Relaxed point defects in Pt2Y2O7 (Fd-3m)

Each is one defect in a periodic cell, named by the atoms that it adds and removes. Nearby atoms may have rearranged, and its site needn't be the most stable one. Unless it was free, the lattice is the bulk crystal's, which may come from another functional.

Sr in place of one Y atom (O112Pt32SrY31, charge -1), loosely relaxed in r2SCAN:
176
Lattice="-10.1853 0 10.1853 0 10.1853 10.1853 -10.1853 10.1853 0" pbc="T T T"
Y -2.546 2.546 0
Pt -5.098 5.088 0.013
Y -7.639 7.639 0
O -0.919 1.275 1.273
O -3.82 4.165 1.281
O -6.019 6.365 1.281
O -8.911 9.264 1.273
Y -2.546 0.001 2.545
Pt 0 2.549 2.548
Pt -2.549 5.093 2.548
Y -10.184 7.639 2.545
Pt -5.093 7.637 2.548
Pt -7.637 10.185 2.548
O -3.822 6.364 3.469
O -8.917 11.454 3.468
O -6.364 3.822 3.82
O -3.47 3.823 3.821
O -6.363 6.718 3.821
O -11.449 8.922 3.811
O -8.556 8.911 3.82
O -11.46 11.817 3.82
O -3.821 1.282 4.167
O -8.903 6.364 4.166
Pt -5.098 0.014 5.087
Pt -2.549 2.549 5.092
Pt -10.172 5.088 5.087
Y -5.093 5.093 5.092
Pt -0.014 5.098 5.097
Pt -7.636 7.637 5.092
Y -2.546 7.64 5.095
Y -10.185 10.186 5.092
Pt -5.088 10.172 5.097
O -6.364 8.903 6.017
O -11.467 14.007 6.018
O -6.019 1.283 6.363
O -3.822 3.468 6.362
O -8.903 4.165 6.363
O -11.086 6.359 6.358
O -6.715 6.363 6.362
O -3.821 6.364 6.364
O -0.928 6.373 6.372
O -8.91 8.554 6.364
O -14.011 9.283 6.358
O -3.813 9.255 6.371
O -8.922 11.448 6.373
O -6.004 11.437 6.376
O -11.815 11.461 6.364
O -8.934 14.366 6.377
O -6.363 3.822 6.714
O -11.453 8.918 6.716
Y -7.639 0.001 7.639
Y -10.184 2.546 7.638
Pt -5.093 2.55 7.635
Pt -7.636 5.093 7.635
Y -2.546 5.095 7.639
Pt -10.185 7.637 7.636
Y -5.09 7.64 7.639
Pt -0.002 7.644 7.643
Pt -12.733 10.186 7.636
Y -7.639 10.185 7.638
Pt -2.542 10.184 7.643
Y -10.186 12.732 7.639
Pt -5.093 12.715 7.656
Pt -7.656 15.278 7.657
O -8.91 6.365 8.555
O -14.006 11.461 8.555
O -3.808 11.451 8.573
O -8.92 16.562 8.574
O -11.449 3.813 8.921
O -8.556 3.822 8.909
O -6.365 6.021 8.903
O -11.453 6.719 8.917
O -16.559 8.923 8.921
O -13.654 8.919 8.918
O -9.266 8.911 8.911
O -6.364 8.91 8.909
O -3.468 8.911 8.91
O -11.459 11.107 8.911
O -16.549 11.817 8.909
O -6.376 11.799 8.919
O -14.352 14.006 8.903
O -11.461 14.007 8.909
O -8.574 13.994 8.92
O -11.46 16.905 8.91
O -8.911 1.274 9.266
O -14.012 6.359 9.285
O -3.813 6.372 9.257
O -8.915 11.455 9.265
Pt -10.183 0.003 10.187
Pt -7.637 2.549 10.184
Y -10.185 5.093 10.184
Pt -5.088 5.098 10.171
Pt -12.734 7.637 10.185
Y -7.639 7.639 10.184
Pt -2.542 7.643 10.183
Y -15.278 10.186 10.184
Pt -10.188 10.183 10.182
Y -5.093 10.185 10.185
Y -12.731 12.731 10.184
Pt -7.643 12.728 10.186
Y -10.185 15.278 10.185
O -11.459 8.912 11.103
O -16.544 14.012 11.084
O -6.372 13.999 11.112
O -11.455 19.101 11.104
O -8.922 6.373 11.448
O -6.003 6.377 11.436
O -13.997 11.448 11.448
O -13.993 14.365 11.435
O -11.796 16.562 11.45
O -8.918 3.466 11.452
O -11.815 6.364 11.46
O -14.006 8.554 11.46
O -3.809 8.571 11.45
O -8.915 9.263 11.454
O -16.902 11.452 11.451
O -11.106 11.456 11.454
O -6.717 11.46 11.459
O -3.821 11.46 11.46
O -8.911 13.651 11.459
O -8.91 16.549 11.46
O -11.461 3.821 11.813
O -16.55 8.91 11.813
O -6.377 8.92 11.796
O -11.451 13.994 11.795
Y -10.186 7.64 12.731
Pt -5.093 7.657 12.715
Y -12.731 10.184 12.731
Pt -7.643 10.187 12.727
Y -15.273 12.736 12.735
Pt -10.184 12.728 12.727
Y -5.095 12.731 12.73
Y -17.819 15.284 12.736
Pt -12.715 15.278 12.713
Y -7.64 15.276 12.73
O -13.929 16.627 13.596
O -8.911 11.46 13.653
O -16.644 13.912 13.911
O -13.597 13.928 13.927
O -16.627 16.961 13.929
O -11.468 6.021 14.006
O -14.352 8.903 14.006
O -11.461 8.91 14.006
O -8.574 8.921 13.993
O -16.545 11.088 14.011
O -6.373 11.116 13.998
O -11.45 11.798 13.993
O -19.47 14.012 14.011
O -9.257 13.998 13.998
O -11.436 16.191 13.992
O -14.367 19.119 13.993
O -8.935 6.378 14.368
O -13.993 11.436 14.367
Pt -7.656 7.657 15.277
Y -10.185 10.185 15.277
Y -17.819 12.737 15.283
Pt -12.714 12.715 15.276
Y -7.64 12.731 15.275
Sr -15.278 15.278 15.277
Y -12.736 17.819 15.272
O -11.436 13.993 16.187
O -16.562 19.12 16.188
O -8.91 11.46 16.548
O -8.92 8.572 16.561
O -11.796 11.45 16.561
O -13.929 13.594 16.626
O -16.96 16.628 16.628
O -13.912 16.644 16.643
O -11.46 8.911 16.901
O -16.627 13.929 16.958
Y -12.737 15.273 17.818
Y -15.283 17.82 17.819
O -11.455 11.108 19.1
O -14.367 13.994 19.119
O -16.563 16.192 19.12
O -19.45 19.101 19.1
